Relaxed structures from a DFT study of S at the Σ7 (321)[-111] symmetric tilt grain boundary in fcc Cu

They can include metastable forms and reference structures, such as a clean host or a free molecule. Learned potentials proposed many of the starting structures, and made any amorphous part.

A periodic cell (Cu199S), relaxed in r2SCAN with the first 32 atoms held:
200
Lattice="8.2576 -3.8621 0 8.2576 7.7243 0 0 0 24.3917" pbc="T T T"
Cu 5.228 -0.902 0.662
Cu 3.164 2.96 0.662
Cu 9.357 2.96 0.662
Cu 7.293 6.822 0.662
Cu 3.298 0.558 1.048
Cu 9.491 0.558 1.048
Cu 7.427 4.42 1.048
Cu 13.62 4.42 1.048
Cu 9.492 -2.159 1.667
Cu 7.427 1.703 1.667
Cu 13.621 1.704 1.667
Cu 11.556 5.566 1.667
Cu 7.43 -0.774 1.836
Cu 5.365 3.088 1.836
Cu 11.559 3.088 1.836
Cu 9.494 6.95 1.836
Cu 4.968 -0.919 22.712
Cu 11.162 -0.919 22.712
Cu 9.097 2.943 22.712
Cu 15.29 2.943 22.712
Cu 6.919 -2.384 23.582
Cu 4.854 1.478 23.582
Cu 11.048 1.478 23.582
Cu 8.983 5.34 23.582
Cu 0.879 0.191 23.867
Cu 7.073 0.191 23.867
Cu 5.008 4.053 23.867
Cu 11.202 4.053 23.867
Cu 2.865 -1.233 23.986
Cu 9.059 -1.233 23.986
Cu 6.994 2.629 23.986
Cu 13.188 2.629 23.986
Cu 7.43 -3.179 2.5
Cu 5.366 0.683 2.495
Cu 11.558 0.683 2.496
Cu 9.496 4.543 2.503
Cu 5.384 -1.779 3.006
Cu 3.32 2.081 3.005
Cu 9.513 2.08 3.006
Cu 7.45 5.944 3.006
Cu 3.285 -0.413 3.413
Cu 9.479 -0.415 3.414
Cu 7.416 3.448 3.415
Cu 13.608 3.449 3.414
Cu 1.234 0.918 3.948
Cu 7.429 0.917 3.947
Cu 5.365 4.779 3.944
Cu 11.557 4.78 3.945
Cu 7.437 -1.532 4.379
Cu 5.373 2.327 4.374
Cu 11.565 2.329 4.376
Cu 9.502 6.193 4.381
Cu 5.357 -0.143 4.889
Cu 11.548 -0.146 4.882
Cu 9.485 3.712 4.896
Cu 15.68 3.718 4.891
Cu 3.298 1.226 5.364
Cu 9.489 1.225 5.367
Cu 7.428 5.09 5.364
Cu 13.622 5.094 5.364
Cu 3.296 -1.257 5.812
Cu 9.485 -1.256 5.814
Cu 7.422 2.601 5.814
Cu 13.616 2.606 5.808
Cu 1.236 0.116 6.324
Cu 7.428 0.108 6.32
Cu 5.361 3.968 6.305
Cu 11.554 3.971 6.309
Cu 7.423 -2.355 6.802
Cu 5.355 1.502 6.799
Cu 11.546 1.503 6.787
Cu 9.482 5.363 6.796
Cu 3.29 2.889 7.247
Cu 5.365 -0.961 7.265
Cu 9.484 2.886 7.279
Cu 7.425 6.761 7.261
Cu 7.422 4.254 7.741
Cu 13.617 4.26 7.737
Cu 3.302 0.394 7.753
Cu 9.49 0.384 7.764
Cu 9.48 -2.083 8.203
Cu 7.41 1.758 8.196
Cu 13.616 1.766 8.173
Cu 11.545 5.63 8.176
Cu 7.429 -0.72 8.734
Cu 5.354 3.135 8.7
Cu 11.551 3.131 8.708
Cu 9.493 6.997 8.705
Cu 7.398 -3.162 9.238
Cu 11.556 0.684 9.185
Cu 9.458 4.554 9.237
Cu 5.331 0.701 9.257
Cu 5.363 -1.77 9.597
Cu 3.298 2.099 9.594
Cu 9.474 2.074 9.61
Cu 7.442 5.96 9.595
Cu 3.275 -0.493 10.124
Cu 7.389 3.381 10.1
Cu 13.622 3.373 10.091
Cu 9.462 -0.5 10.191
Cu 1.206 0.912 10.519
Cu 5.348 4.793 10.513
Cu 11.526 4.795 10.501
Cu 7.375 0.923 10.56
Cu 7.461 -1.524 11.362
Cu 5.461 2.395 11.397
Cu 11.768 2.458 11.416
Cu 9.585 6.234 11.382
Cu 5.264 -0.219 11.675
Cu 11.571 -0.192 11.682
Cu 9.433 3.679 11.661
Cu 15.621 3.659 11.681
Cu 3.305 1.245 11.788
S 9.781 1.275 11.757
Cu 7.453 5.081 11.786
Cu 13.595 5.056 11.785
Cu 9.204 -2.925 12.857
Cu 7.005 0.914 12.898
Cu 5.117 4.785 12.884
Cu 11.286 4.765 12.86
Cu 2.885 -0.553 13.238
Cu 9.066 -0.485 13.154
Cu 7.03 3.321 13.273
Cu 13.24 3.32 13.307
Cu 9.091 2.094 13.779
Cu 4.962 -1.712 13.865
Cu 2.877 2.166 13.867
Cu 7.052 6.02 13.867
Cu 7.024 -3.091 14.046
Cu 9.095 4.611 14.041
Cu 4.901 0.745 14.1
Cu 11.215 0.733 14.178
Cu 7.031 -0.682 14.697
Cu 4.967 3.164 14.705
Cu 11.156 3.173 14.704
Cu 9.094 7.049 14.691
Cu 9.064 -2.051 15.18
Cu 7.01 1.779 15.211
Cu 13.222 1.785 15.233
Cu 11.13 5.644 15.204
Cu 2.894 0.413 15.628
Cu 9.109 0.415 15.604
Cu 7.04 4.279 15.625
Cu 13.23 4.285 15.638
Cu 9.093 2.928 16.093
Cu 15.288 2.95 16.147
Cu 4.96 -0.92 16.151
Cu 11.153 -0.93 16.165
Cu 7.019 -2.327 16.58
Cu 4.952 1.528 16.592
Cu 11.149 1.535 16.601
Cu 9.079 5.393 16.573
Cu 7.034 0.142 17.09
Cu 0.836 0.155 17.076
Cu 4.97 4 17.1
Cu 11.156 4.008 17.09
Cu 2.894 -1.23 17.569
Cu 9.088 -1.226 17.567
Cu 7.03 2.632 17.565
Cu 13.221 2.638 17.58
Cu 2.897 1.252 18.021
Cu 9.092 1.257 18.008
Cu 7.028 5.121 18.013
Cu 13.22 5.121 18.021
Cu 4.958 -0.111 18.519
Cu 11.153 -0.11 18.523
Cu 9.089 3.747 18.491
Cu 15.283 3.755 18.516
Cu 7.031 -1.503 19.003
Cu 4.967 2.357 19.006
Cu 11.16 2.361 19.003
Cu 9.095 6.224 18.992
Cu 9.091 -2.898 19.463
Cu 7.026 0.965 19.462
Cu 13.22 0.965 19.467
Cu 11.152 4.826 19.465
Cu 7.025 3.474 19.948
Cu 2.894 -0.391 19.956
Cu 9.088 -0.39 19.953
Cu 13.216 3.475 19.96
Cu 4.965 -1.764 20.387
Cu 2.902 2.096 20.388
Cu 9.096 2.098 20.38
Cu 7.032 5.96 20.383
Cu 7.021 -3.135 20.913
Cu 4.957 0.727 20.916
Cu 11.149 0.727 20.915
Cu 9.084 4.586 20.901
Cu 7.048 -0.698 21.447
Cu 4.985 3.163 21.448
Cu 11.175 3.161 21.448
Cu 9.11 7.023 21.444
Cu 9.075 -2.095 21.796
Cu 7.014 1.771 21.793
Cu 13.206 1.767 21.797
Cu 11.138 5.629 21.797
Cu 2.898 0.499 22.33
Cu 9.093 0.501 22.329
Cu 7.03 4.362 22.327
Cu 13.222 4.364 22.332

A periodic cell (Cu199S), relaxed in r2SCAN with the first 32 atoms held:
200
Lattice="8.2576 -3.8621 0 8.2576 7.7243 0 0 0 24.3917" pbc="T T T"
Cu 5.228 -0.902 0.662
Cu 3.164 2.96 0.662
Cu 9.357 2.96 0.662
Cu 7.293 6.822 0.662
Cu 3.298 0.558 1.048
Cu 9.491 0.558 1.048
Cu 7.427 4.42 1.048
Cu 13.62 4.42 1.048
Cu 9.492 -2.159 1.667
Cu 7.427 1.703 1.667
Cu 13.621 1.704 1.667
Cu 11.556 5.566 1.667
Cu 7.43 -0.774 1.836
Cu 5.365 3.088 1.836
Cu 11.559 3.088 1.836
Cu 9.494 6.95 1.836
Cu 4.968 -0.919 22.712
Cu 11.162 -0.919 22.712
Cu 9.097 2.943 22.712
Cu 15.29 2.943 22.712
Cu 6.919 -2.384 23.582
Cu 4.854 1.478 23.582
Cu 11.048 1.478 23.582
Cu 8.983 5.34 23.582
Cu 0.879 0.191 23.867
Cu 7.073 0.191 23.867
Cu 5.008 4.053 23.867
Cu 11.202 4.053 23.867
Cu 2.865 -1.233 23.986
Cu 9.059 -1.233 23.986
Cu 6.994 2.629 23.986
Cu 13.188 2.629 23.986
Cu 7.436 -3.182 2.501
Cu 5.374 0.679 2.499
Cu 11.565 0.679 2.496
Cu 9.501 4.541 2.497
Cu 5.395 -1.783 3.006
Cu 3.331 2.077 3.006
Cu 9.523 2.076 3.005
Cu 7.459 5.94 3.005
Cu 3.301 -0.417 3.416
Cu 9.494 -0.419 3.415
Cu 7.429 3.44 3.417
Cu 13.621 3.444 3.414
Cu 1.253 0.913 3.947
Cu 7.448 0.912 3.95
Cu 5.381 4.772 3.942
Cu 11.573 4.773 3.945
Cu 7.458 -1.535 4.38
Cu 5.395 2.321 4.375
Cu 11.584 2.32 4.375
Cu 9.521 6.186 4.375
Cu 5.384 -0.15 4.891
Cu 11.574 -0.153 4.886
Cu 9.506 3.706 4.884
Cu 15.701 3.713 4.888
Cu 3.328 1.221 5.367
Cu 9.519 1.216 5.369
Cu 7.452 5.078 5.358
Cu 13.649 5.085 5.361
Cu 3.327 -1.267 5.808
Cu 9.52 -1.266 5.813
Cu 7.451 2.588 5.825
Cu 13.645 2.593 5.806
Cu 1.269 0.099 6.312
Cu 7.464 0.102 6.328
Cu 5.392 3.958 6.305
Cu 11.585 3.956 6.306
Cu 7.462 -2.361 6.798
Cu 5.395 1.491 6.803
Cu 11.583 1.488 6.8
Cu 9.521 5.347 6.788
Cu 5.407 -0.974 7.266
Cu 3.335 2.885 7.263
Cu 9.522 2.874 7.26
Cu 7.467 6.739 7.251
Cu 3.347 0.377 7.747
Cu 7.463 4.237 7.737
Cu 13.658 4.244 7.728
Cu 9.537 0.371 7.759
Cu 9.535 -2.106 8.187
Cu 7.459 1.738 8.228
Cu 13.656 1.751 8.171
Cu 11.597 5.616 8.171
Cu 7.486 -0.725 8.744
Cu 5.404 3.132 8.696
Cu 11.596 3.121 8.703
Cu 9.551 6.975 8.698
Cu 7.462 -3.201 9.19
Cu 9.512 4.538 9.216
Cu 5.412 0.678 9.254
Cu 11.576 0.689 9.256
Cu 5.425 -1.791 9.601
Cu 3.359 2.064 9.598
Cu 9.533 2.068 9.599
Cu 7.493 5.932 9.596
Cu 3.348 -0.503 10.129
Cu 7.465 3.363 10.11
Cu 13.676 3.373 10.073
Cu 9.543 -0.522 10.171
Cu 1.274 0.878 10.504
Cu 5.412 4.799 10.515
Cu 11.578 4.788 10.492
Cu 7.511 0.896 10.654
Cu 7.534 -1.632 11.2
Cu 5.439 2.392 11.191
Cu 9.607 6.218 11.32
Cu 11.789 2.446 11.361
Cu 9.478 3.654 11.628
Cu 5.336 -0.237 11.668
Cu 11.607 -0.23 11.671
Cu 15.641 3.622 11.665
Cu 3.349 1.213 11.815
Cu 9.778 1.253 11.793
Cu 13.643 5.047 11.803
Cu 7.497 5.065 11.811
Cu 9.165 -2.914 12.838
Cu 11.255 4.759 12.84
S 6.957 0.935 12.938
Cu 13.356 0.934 12.868
Cu 2.801 -0.575 13.225
Cu 8.927 -0.492 13.156
Cu 6.952 3.255 13.198
Cu 13.177 3.323 13.306
Cu 2.775 2.229 13.829
Cu 9.055 2.18 13.828
Cu 4.873 -1.725 13.866
Cu 6.991 6.032 13.857
Cu 6.972 -3.073 14.016
Cu 11.106 0.804 14.012
Cu 9.039 4.648 13.995
Cu 4.804 0.779 14.061
Cu 6.935 -0.663 14.702
Cu 4.868 3.21 14.706
Cu 11.093 3.195 14.7
Cu 9.027 7.069 14.687
Cu 8.994 -2.038 15.179
Cu 6.947 1.82 15.246
Cu 13.151 1.795 15.219
Cu 11.062 5.655 15.201
Cu 2.839 0.443 15.595
Cu 9.078 0.431 15.612
Cu 6.989 4.29 15.588
Cu 13.173 4.293 15.634
Cu 4.895 -0.901 16.147
Cu 11.101 -0.91 16.148
Cu 9.041 2.957 16.132
Cu 15.231 2.961 16.14
Cu 6.959 -2.306 16.564
Cu 4.897 1.543 16.584
Cu 11.106 1.545 16.582
Cu 9.025 5.411 16.567
Cu 0.79 0.167 17.07
Cu 6.99 0.158 17.087
Cu 4.926 4.018 17.09
Cu 11.111 4.021 17.088
Cu 2.848 -1.212 17.561
Cu 9.044 -1.217 17.562
Cu 6.984 2.652 17.568
Cu 13.178 2.65 17.572
Cu 2.856 1.265 18.011
Cu 9.054 1.27 18.009
Cu 6.988 5.133 18.004
Cu 13.179 5.134 18.017
Cu 4.922 -0.099 18.518
Cu 11.117 -0.101 18.513
Cu 9.053 3.767 18.508
Cu 15.247 3.771 18.502
Cu 6.998 -1.492 18.997
Cu 4.932 2.367 19
Cu 11.125 2.369 18.998
Cu 9.061 6.234 18.989
Cu 9.058 -2.89 19.457
Cu 6.997 0.974 19.463
Cu 13.191 0.974 19.46
Cu 11.123 4.838 19.461
Cu 9.064 -0.382 19.948
Cu 6.999 3.48 19.947
Cu 2.866 -0.383 19.951
Cu 13.191 3.481 19.952
Cu 4.943 -1.758 20.387
Cu 2.878 2.102 20.385
Cu 9.073 2.106 20.382
Cu 7.01 5.97 20.377
Cu 7.001 -3.13 20.911
Cu 4.936 0.733 20.914
Cu 11.132 0.731 20.912
Cu 9.067 4.596 20.91
Cu 7.036 -0.695 21.443
Cu 4.971 3.168 21.442
Cu 11.163 3.168 21.442
Cu 9.099 7.03 21.443
Cu 9.063 -2.092 21.794
Cu 7 1.772 21.796
Cu 13.194 1.772 21.795
Cu 11.127 5.635 21.796
Cu 2.891 0.502 22.333
Cu 9.085 0.501 22.328
Cu 7.021 4.363 22.325
Cu 13.213 4.364 22.33

A periodic cell (Cu199S), relaxed in r2SCAN with the first 32 atoms held:
200
Lattice="8.2576 -3.8621 0 8.2576 7.7243 0 0 0 24.3917" pbc="T T T"
Cu 5.228 -0.902 0.662
Cu 3.164 2.96 0.662
Cu 9.357 2.96 0.662
Cu 7.293 6.822 0.662
Cu 3.298 0.558 1.048
Cu 9.491 0.558 1.048
Cu 7.427 4.42 1.048
Cu 13.62 4.42 1.048
Cu 9.492 -2.159 1.667
Cu 7.427 1.703 1.667
Cu 13.621 1.704 1.667
Cu 11.556 5.566 1.667
Cu 7.43 -0.774 1.836
Cu 5.365 3.088 1.836
Cu 11.559 3.088 1.836
Cu 9.494 6.95 1.836
Cu 4.968 -0.919 22.712
Cu 11.162 -0.919 22.712
Cu 9.097 2.943 22.712
Cu 15.29 2.943 22.712
Cu 6.919 -2.384 23.582
Cu 4.854 1.478 23.582
Cu 11.048 1.478 23.582
Cu 8.983 5.34 23.582
Cu 0.879 0.191 23.867
Cu 7.073 0.191 23.867
Cu 5.008 4.053 23.867
Cu 11.202 4.053 23.867
Cu 2.865 -1.233 23.986
Cu 9.059 -1.233 23.986
Cu 6.994 2.629 23.986
Cu 13.188 2.629 23.986
Cu 7.431 -3.178 2.498
Cu 5.367 0.684 2.497
Cu 11.559 0.683 2.498
Cu 9.495 4.545 2.5
Cu 5.385 -1.779 3.007
Cu 3.321 2.083 3.007
Cu 9.513 2.081 3.006
Cu 7.45 5.945 3.006
Cu 3.286 -0.412 3.413
Cu 9.48 -0.413 3.415
Cu 7.415 3.449 3.414
Cu 13.608 3.449 3.414
Cu 1.236 0.92 3.949
Cu 7.431 0.919 3.95
Cu 5.363 4.781 3.945
Cu 11.557 4.779 3.944
Cu 7.438 -1.529 4.381
Cu 5.375 2.332 4.375
Cu 11.564 2.33 4.377
Cu 9.502 6.195 4.379
Cu 5.359 -0.138 4.888
Cu 11.55 -0.142 4.887
Cu 9.483 3.717 4.887
Cu 15.678 3.721 4.887
Cu 3.3 1.234 5.365
Cu 9.493 1.229 5.371
Cu 7.426 5.094 5.362
Cu 13.621 5.095 5.366
Cu 3.294 -1.251 5.805
Cu 9.489 -1.251 5.817
Cu 7.424 2.607 5.813
Cu 13.615 2.607 5.809
Cu 1.232 0.12 6.319
Cu 7.431 0.114 6.322
Cu 5.361 3.973 6.309
Cu 11.55 3.973 6.308
Cu 7.422 -2.353 6.801
Cu 5.358 1.51 6.8
Cu 11.547 1.504 6.797
Cu 9.48 5.37 6.79
Cu 5.362 -0.956 7.258
Cu 3.296 2.903 7.261
Cu 9.485 2.891 7.269
Cu 7.421 6.763 7.261
Cu 3.295 0.403 7.745
Cu 7.42 4.255 7.744
Cu 13.613 4.257 7.741
Cu 9.493 0.396 7.772
Cu 9.483 -2.071 8.201
Cu 7.422 1.769 8.195
Cu 13.611 1.766 8.18
Cu 11.545 5.641 8.168
Cu 7.431 -0.716 8.724
Cu 5.362 3.139 8.71
Cu 11.551 3.137 8.701
Cu 9.487 7.011 8.709
Cu 7.392 -3.159 9.231
Cu 5.335 0.707 9.243
Cu 11.539 0.7 9.239
Cu 9.464 4.567 9.201
Cu 5.364 -1.759 9.587
Cu 3.298 2.108 9.6
Cu 9.511 2.082 9.64
Cu 7.438 5.955 9.596
Cu 3.275 -0.477 10.11
Cu 7.418 3.375 10.126
Cu 13.611 3.367 10.107
Cu 9.474 -0.447 10.205
Cu 1.194 0.947 10.51
Cu 7.408 0.943 10.532
Cu 5.356 4.782 10.517
Cu 11.544 4.801 10.485
Cu 7.468 -1.478 11.312
Cu 11.669 2.38 11.328
Cu 5.431 2.371 11.353
Cu 9.59 6.28 11.396
Cu 15.596 3.671 11.649
Cu 9.496 3.76 11.553
Cu 5.257 -0.192 11.663
Cu 11.484 -0.177 11.669
Cu 3.274 1.238 11.787
Cu 7.453 5.099 11.802
Cu 13.625 5.092 11.779
Cu 9.49 1.306 11.922
Cu 0.95 0.776 12.849
Cu 11.318 4.815 12.832
Cu 7.116 0.793 12.86
Cu 13.341 0.897 12.859
Cu 9.067 -0.721 13.088
Cu 6.963 3.257 13.208
Cu 13.202 3.298 13.225
Cu 2.92 -0.543 13.28
Cu 4.977 -1.7 13.866
Cu 2.876 2.142 13.873
S 9.057 2.372 13.863
Cu 7.005 6.032 13.869
Cu 7.016 -3.101 14.032
Cu 11.14 0.736 14.028
Cu 4.954 0.779 14.045
Cu 9.084 4.726 13.953
Cu 7.029 -0.717 14.72
Cu 4.94 3.184 14.707
Cu 11.154 3.185 14.684
Cu 9.084 7.034 14.739
Cu 9.061 -2.089 15.186
Cu 6.979 1.767 15.204
Cu 13.173 1.784 15.202
Cu 11.136 5.636 15.21
Cu 2.908 0.412 15.636
Cu 9.106 0.391 15.554
Cu 7.006 4.301 15.628
Cu 13.223 4.267 15.604
Cu 4.956 -0.926 16.153
Cu 11.146 -0.916 16.15
Cu 9.08 2.926 16.159
Cu 15.275 2.94 16.157
Cu 7.006 -2.347 16.584
Cu 4.95 1.532 16.583
Cu 11.156 1.519 16.599
Cu 9.076 5.381 16.583
Cu 0.834 0.146 17.098
Cu 7.037 0.143 17.08
Cu 4.966 4.002 17.1
Cu 11.162 3.998 17.088
Cu 2.891 -1.231 17.574
Cu 9.085 -1.227 17.553
Cu 7.023 2.631 17.567
Cu 13.22 2.632 17.573
Cu 9.094 1.245 18.002
Cu 2.899 1.257 18.017
Cu 7.028 5.117 18.023
Cu 13.217 5.114 18.014
Cu 4.96 -0.112 18.514
Cu 11.151 -0.117 18.524
Cu 9.089 3.743 18.507
Cu 15.281 3.748 18.523
Cu 7.031 -1.504 18.993
Cu 4.966 2.354 19.005
Cu 11.159 2.355 19.006
Cu 9.094 6.219 19.003
Cu 9.091 -2.895 19.461
Cu 7.025 0.961 19.462
Cu 13.218 0.961 19.467
Cu 11.154 4.824 19.464
Cu 9.086 -0.393 19.948
Cu 2.893 -0.393 19.954
Cu 7.023 3.468 19.953
Cu 13.214 3.47 19.955
Cu 4.966 -1.767 20.383
Cu 2.901 2.093 20.389
Cu 9.094 2.092 20.383
Cu 7.03 5.955 20.389
Cu 7.021 -3.135 20.91
Cu 4.954 0.723 20.913
Cu 11.149 0.724 20.915
Cu 9.085 4.583 20.904
Cu 7.046 -0.701 21.445
Cu 4.983 3.16 21.45
Cu 11.176 3.16 21.449
Cu 9.111 7.023 21.447
Cu 9.075 -2.094 21.796
Cu 7.011 1.766 21.796
Cu 13.206 1.766 21.797
Cu 11.14 5.63 21.796
Cu 2.9 0.501 22.333
Cu 9.093 0.498 22.328
Cu 7.03 4.361 22.331
Cu 13.222 4.362 22.329

A periodic cell (Cu199S), relaxed in r2SCAN with the first 32 atoms held:
200
Lattice="8.2576 -3.8621 0 8.2576 7.7243 0 0 0 24.3917" pbc="T T T"
Cu 5.228 -0.902 0.662
Cu 3.164 2.96 0.662
Cu 9.357 2.96 0.662
Cu 7.293 6.822 0.662
Cu 3.298 0.558 1.048
Cu 9.491 0.558 1.048
Cu 7.427 4.42 1.048
Cu 13.62 4.42 1.048
Cu 9.492 -2.159 1.667
Cu 7.427 1.703 1.667
Cu 13.621 1.704 1.667
Cu 11.556 5.566 1.667
Cu 7.43 -0.774 1.836
Cu 5.365 3.088 1.836
Cu 11.559 3.088 1.836
Cu 9.494 6.95 1.836
Cu 4.968 -0.919 22.712
Cu 11.162 -0.919 22.712
Cu 9.097 2.943 22.712
Cu 15.29 2.943 22.712
Cu 6.919 -2.384 23.582
Cu 4.854 1.478 23.582
Cu 11.048 1.478 23.582
Cu 8.983 5.34 23.582
Cu 0.879 0.191 23.867
Cu 7.073 0.191 23.867
Cu 5.008 4.053 23.867
Cu 11.202 4.053 23.867
Cu 2.865 -1.233 23.986
Cu 9.059 -1.233 23.986
Cu 6.994 2.629 23.986
Cu 13.188 2.629 23.986
Cu 7.434 -3.185 2.496
Cu 5.37 0.677 2.498
Cu 11.564 0.677 2.496
Cu 9.5 4.537 2.502
Cu 5.39 -1.788 3.006
Cu 3.327 2.072 3.007
Cu 9.522 2.073 3.004
Cu 7.457 5.934 3.004
Cu 3.296 -0.425 3.416
Cu 9.489 -0.423 3.413
Cu 7.426 3.436 3.416
Cu 13.617 3.438 3.412
Cu 1.247 0.903 3.945
Cu 7.441 0.904 3.945
Cu 5.377 4.762 3.942
Cu 11.567 4.763 3.944
Cu 7.451 -1.547 4.371
Cu 5.388 2.312 4.379
Cu 11.581 2.313 4.374
Cu 9.516 6.174 4.377
Cu 5.373 -0.163 4.888
Cu 11.567 -0.163 4.883
Cu 9.503 3.694 4.895
Cu 15.696 3.699 4.881
Cu 3.318 1.204 5.368
Cu 9.512 1.213 5.363
Cu 7.449 5.069 5.363
Cu 13.637 5.069 5.36
Cu 3.316 -1.286 5.812
Cu 9.507 -1.278 5.805
Cu 7.448 2.582 5.814
Cu 13.638 2.583 5.803
Cu 1.258 0.077 6.308
Cu 7.449 0.084 6.309
Cu 5.387 3.943 6.308
Cu 11.577 3.941 6.314
Cu 7.442 -2.388 6.784
Cu 5.385 1.472 6.803
Cu 11.578 1.476 6.788
Cu 9.513 5.325 6.799
Cu 5.385 -0.999 7.259
Cu 3.322 2.863 7.254
Cu 9.518 2.859 7.297
Cu 7.451 6.729 7.251
Cu 9.523 0.371 7.732
Cu 7.454 4.222 7.743
Cu 13.643 4.221 7.744
Cu 3.33 0.349 7.752
Cu 9.512 -2.138 8.163
Cu 7.46 1.734 8.185
Cu 13.643 1.742 8.171
Cu 11.579 5.587 8.193
Cu 7.462 -0.757 8.694
Cu 5.401 3.102 8.705
Cu 11.578 3.096 8.713
Cu 9.528 6.942 8.694
Cu 7.433 -3.215 9.217
Cu 5.38 0.659 9.245
Cu 11.586 0.663 9.211
Cu 9.489 4.505 9.259
Cu 5.405 -1.812 9.6
Cu 3.354 2.042 9.586
Cu 7.467 5.922 9.586
Cu 9.554 2.013 9.695
Cu 3.325 -0.545 10.141
Cu 9.554 -0.525 10.052
Cu 7.456 3.332 10.111
Cu 13.615 3.331 10.13
Cu 1.282 0.862 10.473
Cu 7.46 0.898 10.515
Cu 11.55 4.729 10.521
Cu 5.407 4.763 10.496
Cu 7.519 -1.568 11.172
Cu 5.528 2.345 11.376
Cu 11.634 2.317 11.386
Cu 9.599 6.199 11.361
Cu 11.635 -0.217 11.581
Cu 5.352 -0.222 11.662
Cu 9.434 3.554 11.702
Cu 15.608 3.622 11.654
Cu 3.381 1.211 11.801
Cu 7.491 5.056 11.784
Cu 13.633 5.072 11.806
Cu 9.551 1.006 11.951
Cu 0.945 0.832 12.815
Cu 13.363 0.93 12.84
Cu 7.127 0.985 12.881
Cu 11.255 4.764 12.853
S 8.646 -0.826 13.14
Cu 2.843 -0.568 13.228
Cu 6.991 3.344 13.283
Cu 13.162 3.303 13.255
Cu 2.78 2.313 13.781
Cu 7.004 6.037 13.842
Cu 4.904 -1.673 13.86
Cu 9.083 2.282 13.873
Cu 4.872 0.842 13.983
Cu 11.187 0.909 13.995
Cu 9.071 4.716 14.015
Cu 6.937 -3.116 14.065
Cu 6.928 -0.626 14.743
Cu 4.893 3.22 14.688
Cu 11.127 3.246 14.738
Cu 9.044 7.082 14.718
Cu 9.021 -2.036 15.207
Cu 6.962 1.837 15.227
Cu 13.19 1.817 15.218
Cu 11.094 5.691 15.217
Cu 2.871 0.488 15.563
Cu 9.09 0.495 15.611
Cu 7.008 4.318 15.619
Cu 13.196 4.32 15.628
Cu 4.913 -0.869 16.144
Cu 11.124 -0.874 16.128
Cu 15.254 2.978 16.146
Cu 9.057 2.986 16.165
Cu 6.975 -2.295 16.588
Cu 4.92 1.567 16.577
Cu 11.124 1.566 16.576
Cu 9.048 5.426 16.587
Cu 0.812 0.187 17.079
Cu 7.006 0.181 17.098
Cu 4.944 4.032 17.09
Cu 11.133 4.049 17.105
Cu 2.867 -1.182 17.561
Cu 9.065 -1.189 17.553
Cu 6.997 2.67 17.581
Cu 13.192 2.666 17.569
Cu 2.876 1.291 18
Cu 9.07 1.287 18.019
Cu 7.005 5.151 18.016
Cu 13.194 5.154 18.02
Cu 4.936 -0.081 18.516
Cu 11.134 -0.083 18.514
Cu 9.066 3.782 18.524
Cu 15.258 3.78 18.515
Cu 7.012 -1.479 19.004
Cu 4.944 2.381 19.002
Cu 11.139 2.383 18.999
Cu 9.078 6.253 18.996
Cu 9.073 -2.871 19.455
Cu 7.007 0.987 19.466
Cu 13.201 0.987 19.461
Cu 11.133 4.854 19.466
Cu 9.074 -0.371 19.947
Cu 2.879 -0.365 19.951
Cu 7.006 3.494 19.957
Cu 13.199 3.493 19.954
Cu 4.952 -1.747 20.387
Cu 2.888 2.114 20.381
Cu 9.082 2.113 20.385
Cu 7.018 5.977 20.384
Cu 7.009 -3.121 20.916
Cu 4.945 0.742 20.918
Cu 11.138 0.742 20.916
Cu 9.072 4.607 20.917
Cu 7.04 -0.687 21.445
Cu 4.974 3.176 21.443
Cu 11.167 3.177 21.444
Cu 9.104 7.04 21.444
Cu 9.071 -2.083 21.793
Cu 7.005 1.779 21.797
Cu 13.198 1.78 21.794
Cu 11.133 5.644 21.796
Cu 2.894 0.505 22.331
Cu 9.088 0.503 22.328
Cu 7.021 4.369 22.334
Cu 13.215 4.369 22.333
